Relaxed structures: EuSi2 on AlAs(110)

The contact is strained to fit the semiconductor's face, in one or more orientations, and the learned potential PET-MAD chose the terminations. DFT then relaxed each cell, with the semiconductor's middle held.

A periodic cell with two interfaces (Al35As39Eu21Si32), relaxed in r2SCAN:
127
Lattice="0 5.6763 0 -12.0413 0 0 -1.3724 0.177 42.4014" pbc="T T T"
Al -10.034 2.838 0
Al -6.021 2.838 0
Al -2.007 2.838 0
As -8.027 4.257 0
As -4.014 4.257 0
As 0 4.257 0
As -10.034 1.419 2.007
As -6.021 1.419 2.007
As -2.007 1.419 2.007
Al -12.041 5.676 2.007
Al -8.027 5.676 2.007
Al -4.014 5.676 2.007
Al -10.034 2.838 4.014
Al -6.021 2.838 4.014
Al -2.007 2.838 4.014
As -12.041 4.257 4.014
As -8.027 4.257 4.014
As -4.014 4.257 4.014
As -10.034 1.419 6.021
As -6.021 1.419 6.021
As -2.007 1.419 6.021
Al -12.041 5.676 6.021
Al -8.027 5.676 6.021
Al -4.014 5.676 6.021
Al -6.056 2.816 8.037
Al -1.989 2.877 8.003
As -4.015 4.237 8.042
Al -10.014 2.823 8.073
As -12.02 4.309 8.075
As -8.047 4.261 8.082
As -6.09 1.297 9.93
Al -12.008 0.154 10.068
As -2.069 1.498 10.053
Al -4.072 5.656 10.062
As -9.935 1.456 10.158
Al -8.012 5.492 10.264
Al -1.986 3.419 11.574
Al -10.06 3.077 12.054
As -12.016 4.527 12.112
As -3.892 4.666 12.378
Eu -5.632 2.215 12.559
As -7.977 4.335 12.56
As -11.315 1.773 14.104
Eu -8.415 1.813 15.096
Eu -2.247 1.763 15.075
Eu -11.297 4.649 15.13
Eu -5.386 4.69 15.102
Si -5.337 1.835 16.212
Si -2.283 4.606 16.29
Si -8.335 4.679 16.35
Si -11.295 1.838 16.465
Si -6.833 0.431 17.522
Si -0.8 0.351 17.531
Si -3.817 3.222 17.489
Si -9.777 3.267 17.585
Eu -3.804 0.394 18.666
Eu -0.809 3.223 18.725
Eu -6.8 3.254 18.703
Eu -9.806 0.393 18.757
Si -3.799 3.237 19.843
Si -6.795 0.419 19.862
Si -0.794 0.388 19.869
Si -9.832 3.215 19.907
Si -2.323 1.789 21.025
Si -11.339 4.636 21.044
Si -5.292 4.675 21.013
Si -8.286 1.83 21.051
Eu -11.327 1.789 22.2
Eu -5.298 1.836 22.183
Eu -2.291 4.629 22.201
Eu -8.313 4.662 22.199
Si -5.281 4.674 23.336
Si -8.314 1.809 23.366
Si -2.275 1.791 23.355
Si -11.342 4.612 23.369
Si -9.842 0.382 24.52
Si -3.811 0.422 24.522
Si -12.812 3.186 24.547
Si -6.8 3.261 24.493
Eu -12.865 0.326 25.748
Eu -6.797 0.444 25.652
Eu -9.8 3.215 25.7
Eu -3.773 3.274 25.698
Si -9.871 0.363 26.838
Si -6.908 3.211 26.811
Si -3.85 0.467 26.891
Si -12.741 3.197 26.874
Si -8.251 4.789 28.012
Si -11.281 1.755 28.066
Si -5.361 4.721 28.066
Si -5.264 2.089 28.195
Eu -8.278 1.836 29.29
Eu -2.224 1.78 29.304
Eu -11.343 4.559 29.436
As -2.122 4.618 30.295
As -8.387 4.594 30.378
Eu -5.125 3.829 30.961
As -11.436 1.624 32.053
As -3.38 1.668 32.339
As -7.354 1.77 32.328
Al -1.415 5.755 32.305
Al -9.368 0.295 32.357
Al -5.394 0.698 33.123
Al -11.405 2.879 34.227
As -9.461 4.459 34.321
Al -3.278 3.022 34.376
Al -7.48 3.058 34.393
As -5.378 4.355 34.409
As -1.302 4.428 34.375
Al -9.4 0.177 36.381
Al -5.386 0.177 36.381
Al -1.372 0.177 36.381
As -11.407 1.596 36.381
As -7.393 1.596 36.381
As -3.379 1.596 36.381
Al -11.407 3.015 38.388
Al -7.393 3.015 38.388
Al -3.379 3.015 38.388
As -9.4 4.434 38.388
As -5.386 4.434 38.388
As -1.372 4.434 38.388
Al -9.4 0.177 40.395
Al -5.386 0.177 40.395
Al -1.372 0.177 40.395
As -11.407 1.596 40.395
As -7.393 1.596 40.395
As -3.379 1.596 40.395
